Relaxed structures: P63/mmc Mg(0001) on Im-3m Mo(110)

5 cells of Mg(0001) on 6 of Mo(110), with [1-100] along [1-1-1]; the film is strained by +0.2% and −1.8% in the plane and +0.5% along its normal. The learned potential PET-MAD placed the film on the substrate, for up to three pairs of terminations. DFT then relaxed up to 6 Å on each side of the interface, with the rest of the substrate held and the rest of the film rigid, and the same atoms of each slab alone.

The interface (Mg25Mo36), relaxed in r2SCAN+rVV10:
61
Lattice="5.4539 0 0 -2.727 7.713 0 0 0 38.4" pbc="T T F"
Mo 0.908 1.288 7.279
Mo 3.635 1.288 7.279
Mo -0.001 3.859 7.279
Mo 2.726 3.859 7.279
Mo -0.91 6.43 7.279
Mo 1.817 6.43 7.279
Mo 0 0 9.399
Mo 2.727 0 9.399
Mo -0.909 2.571 9.399
Mo 1.818 2.571 9.399
Mo -1.818 5.142 9.399
Mo 0.909 5.142 9.399
Mo 0.909 1.286 11.625
Mo 3.636 1.286 11.625
Mo 0 3.857 11.625
Mo 2.727 3.857 11.625
Mo -0.909 6.428 11.625
Mo 1.818 6.428 11.625
Mo 2.728 0 13.848
Mo -0.909 2.576 13.847
Mo 1.817 2.572 13.847
Mo -1.818 5.143 13.842
Mo 0.909 5.143 13.846
Mo 2.727 7.711 13.846
Mo 0.906 1.292 16.07
Mo 3.635 1.284 16.068
Mo -0.009 3.868 16.068
Mo 2.71 3.868 16.068
Mo -0.892 6.421 16.07
Mo 1.831 6.421 16.069
Mo 0.112 0.051 18.205
Mo 4.42 2.551 18.21
Mo 0.045 7.671 18.244
Mo 1.771 2.599 18.253
Mo 0.911 5.131 18.319
Mo -1.809 5.158 18.267
Mg 2.45 1.247 20.744
Mg 2.498 4.189 20.698
Mg -0.514 5.971 20.737
Mg -0.131 2.882 20.757
Mg 2.159 7.172 20.778
Mg 0.589 1.221 23.336
Mg 3.349 2.782 23.37
Mg 0.627 4.356 23.356
Mg 3.32 5.845 23.398
Mg 0.568 7.407 23.407
Mg 2.388 1.215 25.973
Mg -0.339 2.758 25.973
Mg 2.388 4.3 25.973
Mg -0.339 5.843 25.973
Mg 2.388 7.385 25.973
Mg 0.596 1.21 28.578
Mg 3.323 2.753 28.578
Mg 0.596 4.296 28.578
Mg 3.323 5.838 28.578
Mg 0.596 7.381 28.578
Mg 2.388 1.215 31.204
Mg -0.339 2.758 31.204
Mg 2.389 4.301 31.204
Mg -0.339 5.843 31.204
Mg 2.388 7.386 31.204

The strained slab of P63/mmc Mg(0001) alone (Mg25), relaxed in r2SCAN+rVV10:
25
Lattice="5.4539 0 0 -2.727 7.713 0 0 0 24" pbc="T T F"
Mg 2.378 1.264 6.661
Mg -0.349 2.807 6.661
Mg 2.378 4.349 6.661
Mg -0.349 5.892 6.661
Mg 2.378 7.435 6.661
Mg 0.591 1.262 9.364
Mg 3.318 2.805 9.364
Mg 0.591 4.347 9.364
Mg 3.318 5.89 9.364
Mg 0.591 7.432 9.365
Mg 2.378 1.251 11.999
Mg -0.349 2.794 11.999
Mg 2.378 4.336 11.999
Mg -0.349 5.879 11.999
Mg 2.378 7.422 11.999
Mg 0.587 1.247 14.604
Mg 3.314 2.789 14.604
Mg 0.586 4.332 14.604
Mg 3.313 5.874 14.604
Mg 0.587 7.417 14.604
Mg 2.379 1.252 17.23
Mg -0.348 2.794 17.23
Mg 2.379 4.337 17.23
Mg -0.348 5.879 17.23
Mg 2.379 7.422 17.23
